Relaxed structures from a DFT study of N on O's site in amorphous In-Ga-Zn oxide (In:Ga:Zn = 1:3:2)

They can include metastable forms and reference structures, such as a clean host or a free molecule. Learned potentials proposed many of the starting structures, and made any amorphous part.

A periodic cell (Ga36In12NO95Zn24, charge -1), relaxed in HSE06:
168
Lattice="12.8426 0 0 0 12.8426 0 0 0 12.8426" pbc="T T T"
In 2.156 3.108 0.11
O 8.299 11.794 0.081
Zn 10.164 7.757 0.345
O 3.988 8.617 0.307
Ga 10.137 12.091 0.273
O 7.06 1.378 0.374
Ga 5.942 2.861 0.353
In 8.842 2.594 0.54
Zn 0.094 5.849 0.496
In 3.465 6.495 0.481
O 6.343 9.841 0.463
Zn 12.013 2.816 0.679
O 7.287 4.078 0.703
O 0.803 12.081 0.719
O 10.416 3.841 0.915
O 1.558 6.954 1.135
O 2.24 1.315 1.217
O 4.412 3.002 1.298
O 0.655 4.098 1.313
In 7.322 6.092 1.336
O 11.316 6.533 1.335
In 4.425 10.5 1.3
Ga 7.111 12.601 1.307
Zn 0.736 8.581 1.385
O 9.712 9.325 1.378
Zn 7.796 9.487 1.746
O 5.316 12.477 1.885
Zn 4.073 1.188 2.019
O 10.713 12 2.013
Ga 10.498 5.144 2.22
O 4.161 5.78 2.297
O 6.982 7.793 2.388
O 12.668 9.903 2.434
Ga 1.073 11.306 2.362
O 8.953 1.559 2.494
Ga 10.852 10.17 2.479
O 2.643 10.386 2.497
Zn 1.033 1.601 2.729
O 11.917 1.921 2.681
O 7.734 11.496 2.68
O 8.787 5.485 2.771
Zn 5.046 4.053 2.921
Ga 10.577 0.738 2.958
Zn 0.621 4.826 3.116
O 5.11 9.758 3.297
O 6.286 2.48 3.361
O 1.142 12.655 3.602
Zn 6.002 11.427 3.703
O 11.505 4.716 3.759
Ga 3.27 6.139 3.83
O 3.468 1.7 3.856
Ga 8.034 2.211 3.949
O 1.459 6.361 3.906
Zn 5.862 7.925 3.895
O 1.109 3.129 4.042
O 10.164 10.073 4.166
O 6.293 5.279 4.258
Zn 8.914 11.598 4.359
Zn 12.042 2.942 4.537
Ga 8.124 5.21 4.493
In 3.361 9.745 4.465
O 10.233 0.21 4.649
O 3.745 4.459 4.576
Ga 2.606 0.129 4.681
O 4.448 12.307 4.694
O 3.963 7.583 4.757
In 5.402 1.32 4.884
O 8.839 3.548 4.91
O 11.807 7.555 4.901
Ga 0.788 7.591 5.121
O 1.423 9.306 5.124
Ga 2.607 3.051 5.171
Zn 10.988 5.845 5.328
O 7.225 11.377 5.318
O 7.494 1.304 5.497
O 6.928 8.3 5.547
Ga 10.874 9.017 5.453
O 9.101 6.319 5.6
Ga 5.378 4.603 5.766
O 2.447 11.481 5.874
O 2.252 1.338 6.037
O 4.906 2.826 6.237
Ga 6.487 9.926 6.209
O 4.658 10.043 6.217
Zn 11.132 0.261 6.367
Ga 0.823 10.731 6.448
O 12.017 2.23 6.456
Ga 8.31 7.646 6.579
O 12.015 9.848 6.602
O 1.474 6.93 6.697
Zn 3.449 7.208 6.701
Ga 4.143 11.749 6.744
Zn 8.103 3.019 6.785
O 1.837 3.685 6.834
O 6.968 4.613 6.834
O 11.965 5.08 6.815
O 9.608 8.908 6.802
O 5.383 0.256 7.014
O 4.494 5.602 7.062
O 12.8 12.355 7.091
In 7.58 12.659 7.113
Ga 1.026 2.005 7.221
O 9.601 12.294 7.295
Ga 11.344 3.569 7.66
Ga 5.333 1.919 7.84
Ga 0.526 5.8 7.819
O 7.113 10.574 7.805
Zn 10.183 10.564 7.761
O 9.559 3.475 8.05
Zn 3.249 4.373 8.087
O 7.159 1.802 8.213
O 7.476 7.503 8.235
O 1.26 10.088 8.208
O 3.817 8.252 8.283
Zn 12.534 8.899 8.344
In 6.314 5.769 8.379
O 3.704 11.53 8.529
Ga 2.985 9.849 8.702
O 12.384 7.084 8.838
O 1.053 1.399 8.935
O 4.173 2.845 8.893
O 1.843 5.319 9.034
O 12.237 3.73 9.217
O 11.468 10.319 9.239
In 0.055 12.249 9.182
In 7.058 9.271 9.381
Ga 9.095 4.061 9.734
O 4.761 5.801 9.73
O 11.498 0.944 9.893
O 7.5 5.061 10.037
Ga 4.21 7.574 9.961
O 5.369 0.721 10.197
Zn 7.208 1.446 10.18
Ga 12.806 2.298 10.177
O 8.558 0.018 10.295
O 10.082 5.514 10.291
Ga 11.598 6.541 10.41
O 3.549 9.732 10.438
O 8.778 9.87 10.441
Ga 4.283 2.144 10.582
O 5.888 8.103 10.647
O 6.336 10.881 10.573
In 4.473 11.682 10.555
Ga 9.976 1.047 10.831
Ga 1.825 5.728 10.793
Ga 10.591 9.768 10.807
O 8.879 2.619 10.876
Zn 8.557 6.414 11.037
O 1.108 12.045 10.972
O 2.801 7.262 11.115
Ga 7.946 11.375 11.178
Zn 5.734 5.118 11.253
O 10.839 7.999 11.285
O 5.544 3.199 11.434
O 0.107 5.838 11.412
O 2.861 1.631 11.546
Zn 2.493 9.109 11.884
N 11.102 11.132 11.923
O 0.28 2.483 11.962
O 2.836 4.819 12.069
Ga 0.068 11.061 12.195
Ga 2.153 0.093 12.466
Ga 5.768 8.315 12.496
O 0.754 9.395 12.459
O 3.619 11.768 12.493
O 10.236 1.091 12.691
O 8.345 7.149 12.694
O 5.61 6.411 12.761
